Relaxed surfaces of TiSrTaZrN4 (R3m)

Miller indices refer to the conventional cell with roughly a = 3.2 Å, c = 33.0 Å. A slab's termination, or an adsorbate's site, needn't be the most stable one. Unless it was free, the lattice is the bulk crystal's, which may come from another functional.

A (01-18) slab (20 N, 5 Sr, 5 Ta, 5 Ti and 5 Zr atoms), relaxed in r2SCAN with the first 8 atoms held:
40
Lattice="3.2035 0 0 0 13.1242 0 0 0 25.0663" pbc="T T F"
N 0 12.882 12.283
Ta 1.602 11.413 12.4
Sr 1.602 1.765 12.533
N 0 9.909 12.493
Ti 1.602 8.444 12.613
Zr 1.602 5.276 12.69
N 0 6.897 12.677
N 0 3.772 12.783
Sr 1.602 5.012 7.641
N 0 2.742 7.752
N 0 13.017 7.909
Ta 1.602 1.381 8.039
N 0 6.994 8.068
N 0 10.051 8.111
Zr 1.602 8.505 8.195
Ti 1.602 11.538 8.258
N 1.602 1.355 10.021
Sr 0 3.413 10.223
Ta 0 12.934 10.152
Zr 0 6.801 10.335
N 1.602 8.465 10.328
Ti 0 10.019 10.333
N 1.602 11.442 10.28
N 1.602 5.352 10.363
N 1.602 8.349 14.699
Ta 0 9.903 14.705
N 1.602 11.33 14.651
Ti 0 6.852 14.81
Sr 0 0.153 14.904
N 1.602 5.34 14.923
Zr 0 3.711 14.954
N 1.602 2.177 15.142
Ta 1.602 8.298 16.716
Ti 1.602 5.402 16.921
N 0 9.737 16.945
N 0 6.852 17.05
Zr 1.602 2.138 17.243
N 0 3.87 17.189
N 0 0.708 17.423
Sr 1.602 11.663 17.463

A (0001) slab (8 N, 2 Sr, 2 Ta, 2 Ti and 2 Zr atoms), relaxed in r2SCAN with the first 6 atoms held:
16
Lattice="3.2035 0 0 0 5.5487 0 0 0 26.2402" pbc="T T F"
N 0 0 12.02
N 1.602 2.774 12.02
Ti 1.602 0.925 13.262
Ti 0 3.699 13.262
N 0 1.85 14.405
N 1.602 4.624 14.405
Sr 0 5.395 7.828
N 1.602 0.861 9.476
N 0 3.742 9.622
Zr 0 1.876 10.551
Zr 1.602 4.606 10.732
Ta 1.602 2.802 15.532
Ta 0 5.453 15.698
N 1.602 0.928 16.742
N 0 3.675 16.686
Sr 0 1.887 18.369

A (01-15) slab (20 N, 5 Sr, 5 Ta, 5 Ti and 5 Zr atoms), relaxed in r2SCAN with the first 15 atoms held:
40
Lattice="3.2035 0 0 1.6018 11.7852 0 0 0 28.0144" pbc="T T F"
N 3.204 8.116 11.802
Zr 1.602 6.528 12.13
N 3.204 5.071 12.514
Sr 1.602 3.054 12.659
N 3.204 1.037 12.804
Ta 3.204 11.403 13.204
N 1.602 9.946 13.588
Ti 3.204 8.533 13.99
N 1.602 7.027 14.354
Zr 3.204 5.439 14.682
N 1.602 3.983 15.066
Sr 3.204 1.965 15.211
N 3.204 11.733 15.356
Ta 1.602 10.315 15.756
N 3.204 8.858 16.14
N 3.204 2.731 7.768
Ta 1.602 1.705 8.277
N 3.204 0.151 8.594
Ti 3.204 10.605 9.149
N 1.602 9.19 9.277
Sr 3.204 4.329 9.697
Zr 3.204 7.734 9.691
N 1.602 6.278 9.923
N 1.602 2.153 10.226
Ta 3.204 0.651 10.729
N 3.204 11.016 11.105
Ti 1.602 9.655 11.463
Ti 1.602 7.435 16.457
N 3.204 5.951 16.87
Zr 1.602 4.346 17.217
N 3.204 2.893 17.799
N 1.602 10.647 17.9
Ta 3.204 9.217 18.111
Sr 1.602 0.812 18.21
N 1.602 7.885 18.665
Ti 3.204 6.449 18.8
N 1.602 5.073 19.374
Zr 3.204 3.545 19.813
N 1.602 2.242 20.585
Sr 3.204 0.879 21.82
